Relaxed surfaces of ScZr4Os5 (C2/m)

Miller indices refer to the conventional cell with roughly a = 15.3 Å, b = 4.6 Å, c = 5.6 Å, beta = 119.5°. A slab's termination, or an adsorbate's site, needn't be the most stable one. Unless it was free, the lattice is the bulk crystal's, which may come from another functional.

A (010) slab (25 Os, 5 Sc and 20 Zr atoms), relaxed in r2SCAN:
50
Lattice="5.6475 0 0 1.8839 13.3012 0 0 0 24.2199" pbc="T T F"
Sc 0 0 7.468
Zr 3.763 2.657 7.489
Zr 1.918 5.348 7.498
Zr 5.613 7.953 7.498
Zr 3.768 10.644 7.489
Os 2.824 0 7.663
Os 0.985 2.721 7.66
Os 4.72 5.297 7.656
Os 2.812 8.004 7.656
Os 6.546 10.58 7.66
Zr 1.857 1.314 9.791
Os 4.696 1.349 9.808
Os 2.823 3.987 9.815
Zr 5.641 4.008 9.802
Os 0.942 6.651 9.814
Sc 3.766 6.651 9.815
Zr 1.89 9.294 9.802
Os 4.709 9.314 9.815
Os 2.836 11.952 9.808
Zr 5.674 11.987 9.791
Sc 0 0 12.11
Os 2.824 0 12.11
Zr 3.773 2.635 12.11
Os 0.951 2.671 12.11
Zr 1.905 5.333 12.11
Os 4.711 5.314 12.11
Os 2.821 7.987 12.11
Zr 5.627 7.968 12.11
Os 6.581 10.63 12.11
Zr 3.759 10.666 12.11
Zr 1.857 1.314 14.429
Os 4.696 1.349 14.412
Os 2.823 3.987 14.405
Zr 5.641 4.008 14.418
Os 0.942 6.651 14.406
Sc 3.766 6.651 14.405
Zr 1.89 9.294 14.418
Os 4.709 9.314 14.405
Os 2.836 11.952 14.412
Zr 5.674 11.987 14.429
Os 2.824 0 16.556
Os 0.985 2.721 16.56
Os 4.72 5.297 16.564
Os 2.812 8.004 16.564
Os 6.546 10.58 16.56
Zr 3.763 2.657 16.731
Zr 1.918 5.348 16.722
Zr 5.613 7.953 16.722
Zr 3.768 10.644 16.731
Sc 0 0 16.752

A (11-2) slab (25 Os, 5 Sc and 20 Zr atoms), relaxed in r2SCAN:
50
Lattice="7.9827 0 0 2.6564 9.4091 0 0 0 24.2528" pbc="T T F"
Zr 3.999 0 7.48
Zr 1.308 1.864 7.506
Zr 6.642 3.762 7.508
Sc 3.996 5.647 7.484
Zr 9.337 7.55 7.549
Os 6.643 0.952 7.676
Os 3.965 2.771 7.677
Os 9.266 4.67 7.674
Os 6.698 6.619 7.674
Os 4.032 8.518 7.667
Sc 0.007 0.007 9.832
Os 2.665 0.941 9.839
Zr 5.337 1.877 9.831
Os 7.987 2.823 9.822
Zr 2.668 3.776 9.796
Os 5.323 4.702 9.822
Zr 7.972 5.634 9.827
Os 2.652 6.59 9.836
Zr 5.3 7.526 9.796
Os 7.977 8.468 9.827
Os 6.647 0.932 12.134
Zr 1.306 1.887 12.115
Os 3.977 2.821 12.124
Sc 6.652 3.764 12.126
Os 1.343 4.707 12.129
Zr 4.014 5.641 12.138
Os 6.656 6.595 12.119
Zr 9.325 7.539 12.116
Os 3.988 8.468 12.126
Zr 6.635 9.398 12.137
Os 2.669 0.938 14.417
Zr 5.331 1.894 14.426
Os 7.98 2.826 14.431
Os 5.316 4.704 14.431
Zr 7.967 5.65 14.422
Os 2.655 6.587 14.414
Sc 5.313 7.521 14.421
Os 7.983 8.469 14.426
Zr 0.021 0.001 14.457
Zr 2.652 3.751 14.457
Os 6.605 0.909 16.579
Os 4.037 2.858 16.579
Os 1.355 4.756 16.576
Os 6.66 6.576 16.577
Os 3.945 8.419 16.586
Zr 6.662 3.766 16.745
Zr 4.013 5.664 16.747
Zr 6.623 9.386 16.703
Sc 1.325 1.881 16.769
Zr 9.304 7.528 16.773

A (510) slab (25 Os, 5 Sc and 20 Zr atoms), relaxed in r2SCAN:
50
Lattice="5.6475 0 0 -1.8818 13.3062 0 0 0 24.2514" pbc="T T F"
Zr 3.766 1.335 7.48
Zr -0.019 4.001 7.522
Zr 1.916 6.626 7.541
Sc 3.763 9.311 7.48
Zr -0.006 11.979 7.504
Os 0.96 1.336 7.679
Os 2.821 3.968 7.673
Os -0.873 6.617 7.669
Os 0.927 9.303 7.674
Os 2.775 12.026 7.678
Zr 5.636 0.011 9.827
Zr 1.905 2.668 9.831
Os 4.712 2.661 9.819
Os 0.941 5.319 9.836
Sc 3.771 5.317 9.832
Zr -0.026 7.976 9.797
Os 2.818 7.974 9.838
Zr 1.899 10.626 9.792
Os -0.929 10.652 9.834
Os 0.934 13.298 9.817
Os 0.942 1.328 12.126
Sc 3.766 1.328 12.126
Zr -0.022 3.98 12.122
Os 2.819 3.996 12.138
Zr 1.888 6.643 12.108
Os -0.935 6.652 12.136
Os 0.937 9.31 12.116
Zr 3.762 9.318 12.143
Zr 0.024 11.982 12.13
Os 2.831 11.966 12.114
Zr 1.895 2.644 14.424
Os 4.715 2.664 14.435
Os 0.932 5.31 14.418
Os 2.831 7.987 14.414
Os -0.939 10.642 14.416
Sc 1.879 10.645 14.42
Os 0.938 13.3 14.433
Zr 3.745 13.293 14.42
Zr 3.751 5.335 14.459
Zr 0.028 7.986 14.454
Os 0.923 1.319 16.573
Os 2.875 3.936 16.573
Os -0.925 6.659 16.577
Os 0.875 9.344 16.582
Os 2.829 11.993 16.578
Zr 0.008 3.982 16.748
Zr 3.734 9.335 16.711
Zr 0.022 11.96 16.73
Zr 3.765 1.32 16.772
Sc 1.886 6.65 16.771

A (30-1) slab (25 Os, 5 Sc and 20 Zr atoms), relaxed in r2SCAN:
50
Lattice="4.61 0 0 0 16.2939 0 0 0 24.28" pbc="T T F"
Sc 0 3.264 7.479
Zr 0 6.535 7.531
Zr 0 9.788 7.502
Zr 0 16.284 7.517
Zr 0 13.036 7.564
Os 2.305 1.586 7.689
Os 2.305 4.94 7.691
Os 2.305 8.166 7.7
Os 2.305 11.407 7.69
Os 2.305 14.66 7.686
Os 0 1.624 9.848
Zr 2.305 3.264 9.779
Os 0 4.901 9.838
Os 0 8.163 9.832
Zr 2.305 9.806 9.838
Sc 2.305 13.038 9.85
Os 0 14.672 9.842
Zr 2.305 16.275 9.829
Zr 2.305 6.528 9.858
Os 0 11.406 9.854
Os 2.305 1.64 12.12
Zr 0 3.287 12.119
Os 2.305 4.879 12.133
Sc 0 6.524 12.14
Os 2.305 8.169 12.147
Zr 0 13.038 12.122
Os 2.305 14.671 12.14
Zr 0 0.009 12.158
Zr 0 9.761 12.161
Os 2.305 11.408 12.16
Sc 2.305 0.01 14.43
Os 0 1.642 14.426
Zr 2.305 3.242 14.442
Os 0 4.885 14.448
Zr 2.305 6.52 14.422
Os 0 8.147 14.442
Os 0 11.424 14.432
Os 0 14.67 14.438
Zr 2.305 9.784 14.501
Zr 2.305 13.067 14.451
Os 2.305 1.64 16.59
Os 2.305 4.882 16.58
Os 2.305 8.108 16.589
Os 2.305 11.461 16.591
Os 2.305 14.681 16.594
Zr 0 0.012 16.716
Zr 0 6.513 16.749
Zr 0 3.26 16.778
Sc 0 9.784 16.801
Zr 0 13.057 16.763

A (100) slab (20 Os, 4 Sc and 16 Zr atoms), relaxed in r2SCAN:
40
Lattice="5.6475 0 0 0 9.2199 0 0 0 28.3012" pbc="T T F"
Sc 5.386 4.61 7.614
Os 5.463 0 8.029
Zr 1.956 2.3 8.779
Zr 1.956 6.92 8.779
Os 4.809 2.296 8.889
Os 4.809 6.923 8.889
Os 1.031 0 10.111
Zr 3.776 0 10.122
Os 0.954 4.61 10.062
Zr 3.738 4.61 10.123
Os 2.809 2.309 11.442
Os 2.809 6.911 11.442
Zr 0.004 2.32 11.512
Zr 0.004 6.9 11.512
Os 4.734 0 12.797
Zr 1.9 4.61 12.831
Os 4.708 4.61 12.797
Zr 1.93 0 12.854
Os 0.942 2.309 14.151
Sc 3.766 2.314 14.151
Os 0.942 6.911 14.151
Sc 3.766 6.906 14.151
Zr 5.601 0 15.447
Os 2.798 0 15.504
Os 2.824 4.61 15.504
Zr 5.631 4.61 15.47
Zr 1.88 2.32 16.789
Zr 1.88 6.9 16.789
Os 4.723 2.309 16.859
Os 4.723 6.911 16.859
Os 0.853 0 18.19
Zr 3.755 0 18.179
Os 0.93 4.61 18.239
Zr 3.793 4.61 18.179
Os 2.723 2.296 19.412
Os 2.723 6.923 19.412
Zr 5.575 2.3 19.522
Zr 5.575 6.92 19.522
Os 2.068 0 20.272
Sc 2.145 4.61 20.687

A (110) slab (30 Os, 6 Sc and 24 Zr atoms), relaxed in r2SCAN:
60
Lattice="5.6475 0 0 1.8839 14.0774 0 0 0 28.0673" pbc="T T F"
Sc 4.088 7.028 7.656
Os 0.232 0.058 8.054
Zr 3.708 2.582 8.352
Zr 1.866 9.54 8.367
Os 0.898 2.444 8.549
Os 4.699 9.494 8.562
Zr 5.573 12.044 9.121
Zr 1.809 5.04 9.173
Os 2.715 12.041 9.231
Os 4.627 5.015 9.291
Zr 1.878 0.489 10.125
Os 4.63 0.52 10.058
Os 2.797 7.525 10.059
Zr 5.669 7.525 10.117
Os 6.613 10.056 10.944
Os 2.812 3.012 10.953
Zr 5.622 3.047 11.006
Zr 3.766 10.054 10.984
Os 0.956 5.516 11.848
Sc 3.756 5.528 11.841
Sc 1.865 12.549 11.837
Os 4.715 12.551 11.835
Os 0.932 1.012 12.736
Zr 3.751 0.988 12.746
Zr 1.903 8.017 12.72
Os 4.725 8.053 12.736
Zr 1.91 3.549 13.61
Os 4.71 3.505 13.61
Os 2.832 10.537 13.595
Zr 5.679 10.568 13.598
Zr 5.618 6.019 14.469
Os 2.817 6.051 14.473
Zr 3.739 13.038 14.457
Os 6.588 13.082 14.457
Os 2.833 1.498 15.331
Zr 5.662 1.521 15.321
Os 6.572 8.534 15.332
Zr 3.746 8.57 15.347
Os 0.935 4.036 16.233
Sc 3.785 4.038 16.231
Sc 1.893 11.059 16.227
Os 4.693 11.071 16.219
Zr 1.884 6.534 17.084
Os 4.685 6.531 17.124
Zr 5.675 13.54 17.062
Os 2.838 13.575 17.114
Zr 1.887 2.021 17.943
Os 4.784 1.99 18.01
Os 2.853 9.063 18.008
Zr 5.629 9.063 17.951
Os 2.935 4.546 18.837
Os 6.67 11.572 18.776
Zr 5.724 4.543 18.947
Zr 3.841 11.547 18.895
Os 2.868 0.066 19.518
Os 0.951 7.093 19.506
Zr 3.784 7.047 19.7
Zr 1.942 14.005 19.716
Os 3.534 2.452 20.013
Sc 1.562 9.559 20.412

A (310) slab (20 Os, 4 Sc and 16 Zr atoms), relaxed in r2SCAN:
40
Lattice="5.6475 0 0 -1.8818 9.5941 0 0 0 27.1723" pbc="T T F"
Zr 3.769 1.853 7.615
Os 1.12 1.723 7.789
Zr 0.015 8.84 8.143
Os 2.769 8.97 8.322
Sc 3.729 6.251 8.723
Os 0.852 6.328 8.939
Zr 1.841 3.734 9.377
Os 4.638 3.67 9.43
Zr 0.008 1.12 10.115
Os 2.833 1.106 10.104
Os -0.941 8.124 10.735
Zr 1.892 8.094 10.699
Zr -0.039 5.524 11.316
Os 2.826 5.543 11.358
Os 0.957 2.97 11.986
Sc 3.758 2.962 11.972
Os 4.713 0.363 12.639
Zr 1.915 0.374 12.652
Os 0.93 7.368 13.26
Zr 3.758 7.386 13.288
Os -0.928 4.801 13.912
Zr 1.892 4.783 13.885
Zr -0.031 2.201 14.52
Os 2.818 2.212 14.534
Os -0.955 9.2 15.186
Sc 1.892 9.207 15.201
Os 2.824 6.626 15.814
Zr 0.041 6.645 15.856
Os 0.943 4.046 16.437
Zr 3.758 4.075 16.473
Zr 1.875 1.455 17.057
Os 4.699 1.469 17.069
Os 1.012 8.499 17.742
Zr 3.809 8.435 17.796
Os -0.85 5.842 18.233
Sc 1.921 5.918 18.45
Os 2.88 3.199 18.85
Zr -0.013 3.329 19.029
Os 0.764 0.852 19.383
Zr 3.762 0.722 19.557

A (20-1) slab (30 Os, 6 Sc and 24 Zr atoms), relaxed in r2SCAN:
60
Lattice="4.61 0 0 0 13.8234 0 0 0 31.3026" pbc="T T F"
Sc 0 13.753 7.62
Os 2.305 1.485 8.268
Os 0 8.734 8.348
Zr 0 3.048 8.585
Zr 2.305 10.023 8.621
Os 0 11.535 9.226
Os 2.305 4.563 9.269
Zr 0 6.184 9.572
Zr 2.305 13.04 9.648
Os 0 0.761 10.24
Os 2.305 7.673 10.197
Zr 2.305 2.29 10.783
Zr 0 9.211 10.824
Os 0 3.842 11.284
Os 2.305 10.74 11.318
Zr 2.305 5.396 11.801
Zr 0 12.305 11.871
Os 0 6.881 12.364
Os 2.305 13.797 12.4
Sc 0 1.543 12.932
Sc 2.305 8.436 12.936
Os 2.305 3.092 13.49
Os 0 9.995 13.524
Zr 0 4.592 14
Zr 2.305 11.495 14.035
Os 2.305 6.136 14.575
Os 0 13.052 14.585
Zr 2.305 0.786 15.074
Zr 0 7.683 15.087
Os 0 2.317 15.642
Os 2.305 9.208 15.661
Zr 2.305 3.842 16.215
Zr 0 10.738 16.229
Os 0 5.388 16.728
Os 2.305 12.296 16.717
Zr 0 0.03 17.267
Zr 2.305 6.932 17.302
Os 2.305 1.53 17.779
Os 0 8.432 17.812
Sc 0 3.089 18.366
Sc 2.305 9.981 18.37
Os 2.305 4.644 18.939
Os 0 11.551 18.902
Zr 2.305 13.043 19.432
Zr 0 6.128 19.501
Os 0 0.785 19.984
Os 2.305 7.682 20.019
Zr 2.305 2.314 20.478
Zr 0 9.235 20.519
Os 0 3.851 21.106
Os 2.305 10.764 21.062
Zr 2.305 5.341 21.73
Zr 0 12.308 21.654
Os 0 6.962 22.034
Os 2.305 13.813 22.077
Zr 0 1.501 22.682
Zr 2.305 8.476 22.718
Os 2.305 2.791 22.954
Os 0 10.039 23.035
Sc 2.305 11.595 23.682

A (40-1) slab (30 Os, 6 Sc and 24 Zr atoms), relaxed in r2SCAN:
60
Lattice="9.2199 0 0 2.305 10.046 0 0 0 26.2163" pbc="T T F"
Sc 9.219 0.01 7.612
Os 4.399 8.418 8.126
Os 9.432 8.409 8.134
Zr 2.309 6.825 8.232
Zr 6.91 6.843 8.33
Os 4.663 5.279 8.782
Os 9.18 5.271 8.787
Zr 2.286 3.69 9.031
Zr 6.939 3.695 8.992
Os 9.222 2.076 9.428
Os 4.613 2.202 9.516
Zr 2.366 0.526 9.661
Zr 6.855 0.526 9.665
Os 6.916 8.966 10.118
Os 2.307 8.994 10.167
Zr 4.588 7.382 10.507
Zr 9.244 7.376 10.508
Os 2.306 5.801 10.876
Os 6.916 5.827 10.864
Sc 4.619 4.239 11.261
Sc 9.212 4.22 11.252
Os 2.305 2.659 11.627
Os 6.916 2.659 11.62
Zr 9.223 1.086 11.948
Zr 4.607 1.098 11.971
Os 4.615 9.547 12.327
Os 9.215 9.547 12.323
Zr 6.915 7.955 12.741
Zr 2.305 7.953 12.758
Os 9.216 6.342 13.103
Os 4.613 6.356 13.113
Zr 2.305 4.745 13.458
Zr 6.915 4.743 13.476
Os 4.615 3.152 13.893
Os 9.214 3.152 13.89
Zr 6.918 1.554 14.245
Zr 2.302 1.567 14.269
Os 2.305 10.04 14.589
Os 6.914 10.039 14.596
Sc 4.618 8.479 14.964
Sc 9.211 8.459 14.955
Os 2.304 6.898 15.34
Os 6.913 6.871 15.352
Zr 4.586 5.323 15.708
Zr 9.242 5.316 15.709
Os 2.303 3.704 16.049
Os 6.914 3.732 16.098
Zr 4.67 2.126 16.551
Zr 9.158 2.127 16.555
Os 6.912 0.45 16.7
Os 2.303 0.576 16.788
Zr 2.324 9.009 17.186
Zr 6.89 9.003 17.224
Os 4.65 7.427 17.43
Os 9.167 7.419 17.434
Zr 6.92 5.855 17.887
Zr 2.301 5.874 17.985
Os 4.398 4.29 18.082
Os 9.431 4.28 18.091
Sc 2.306 2.643 18.604

A (13-2) slab (40 Os, 8 Sc and 32 Zr atoms), relaxed in r2SCAN:
80
Lattice="7.2859 0 0 0.0068 17.8571 0 0 0 24.3342" pbc="T T F"
Zr 2.835 0.638 7.6
Zr 5.776 4.195 7.574
Zr 1.454 7.743 7.612
Sc 4.368 11.335 7.556
Zr 7.238 14.948 7.584
Os 0.757 2.386 7.799
Os 3.731 5.883 7.776
Os 6.674 9.464 7.774
Os 2.144 13.138 7.792
Os 5.11 16.588 7.789
Sc 7.222 0.039 8.789
Os 4.992 1.853 8.842
Zr 2.864 3.624 8.793
Os 0.641 5.421 8.848
Zr 5.781 7.179 8.776
Zr 1.452 10.759 8.774
Os 6.519 12.577 8.833
Zr 4.339 14.287 8.801
Os 2.133 16.13 8.845
Os 3.564 8.971 8.858
Os 2.187 1.171 10.172
Zr 0.002 2.95 10.197
Os 5.113 4.746 10.188
Sc 2.934 6.536 10.196
Os 0.747 8.324 10.179
Zr 5.846 10.138 10.154
Os 3.656 11.896 10.179
Zr 1.446 13.689 10.194
Os 6.579 15.48 10.176
Zr 4.394 17.255 10.175
Os 6.547 0.59 11.496
Zr 4.337 2.388 11.493
Os 2.181 4.157 11.501
Zr 0.011 5.96 11.474
Os 5.126 7.738 11.484
Zr 2.926 9.505 11.475
Os 0.754 11.291 11.481
Sc 5.832 13.099 11.469
Os 3.653 14.885 11.491
Zr 1.445 16.697 11.469
Os 2.166 7.141 12.85
Os 5.111 10.722 12.834
Zr 2.955 12.491 12.841
Os 0.746 14.289 12.838
Os 3.646 17.851 12.844
Sc 1.461 1.78 12.865
Os 6.538 3.588 12.853
Zr 4.366 5.374 12.859
Zr 7.282 8.919 12.86
Zr 5.855 16.039 12.865
Zr 5.846 1.19 14.14
Sc 4.359 8.343 14.139
Os 2.18 10.133 14.147
Zr 0.004 11.929 14.137
Os 3.636 2.983 14.155
Zr 1.447 4.741 14.18
Os 6.545 6.555 14.155
Os 5.105 13.708 14.162
Zr 2.906 15.482 14.159
Os 0.72 17.256 14.159
Zr 2.953 0.592 15.533
Os 0.774 2.302 15.502
Os 3.729 5.908 15.476
Os 6.652 9.458 15.487
Zr 4.428 11.255 15.541
Os 2.3 13.026 15.492
Sc 0.071 14.84 15.545
Os 5.166 16.607 15.49
Zr 5.84 4.12 15.56
Zr 1.511 7.7 15.558
Os 5.149 1.741 16.543
Os 6.536 12.493 16.535
Os 2.189 16.148 16.545
Os 0.619 5.415 16.56
Os 3.562 8.996 16.558
Zr 5.838 7.136 16.723
Zr 4.458 14.241 16.734
Sc 2.925 3.544 16.778
Zr 1.516 10.684 16.76
Zr 0.062 17.789 16.751

A (10-1) slab (20 Os, 4 Sc and 16 Zr atoms), relaxed in r2SCAN:
40
Lattice="4.61 0 0 0 13.434 0 0 0 26.7251" pbc="T T F"
Os 0 8.214 7.945
Zr 0 5.564 8.134
Zr 2.305 9.489 8.642
Os 0 2.956 8.84
Sc 0 13.368 9.149
Os 2.305 6.689 9.225
Zr 2.305 3.931 9.7
Os 0 10.644 9.785
Os 2.305 1.131 10.31
Zr 0 7.875 10.41
Zr 2.305 11.878 10.739
Os 0 5.153 10.878
Zr 0 2.365 11.37
Os 2.305 9.097 11.407
Os 0 13.035 11.91
Sc 2.305 6.295 11.998
Os 2.305 3.557 12.528
Zr 0 10.303 12.519
Zr 2.305 0.777 13.053
Os 0 7.508 13.175
Os 2.305 11.455 13.55
Zr 0 4.752 13.672
Os 0 1.972 14.197
Zr 2.305 8.66 14.207
Sc 0 12.668 14.728
Os 2.305 5.928 14.815
Os 0 9.866 15.319
Zr 2.305 3.164 15.355
Os 2.305 0.376 15.847
Zr 0 7.085 15.986
Zr 2.305 11.088 16.315
Os 0 4.398 16.415
Os 2.305 8.319 16.94
Zr 0 1.598 17.025
Os 0 12.274 17.5
Sc 2.305 5.595 17.576
Os 2.305 2.573 17.885
Zr 0 9.474 18.083
Zr 2.305 13.399 18.591
Os 2.305 10.749 18.78
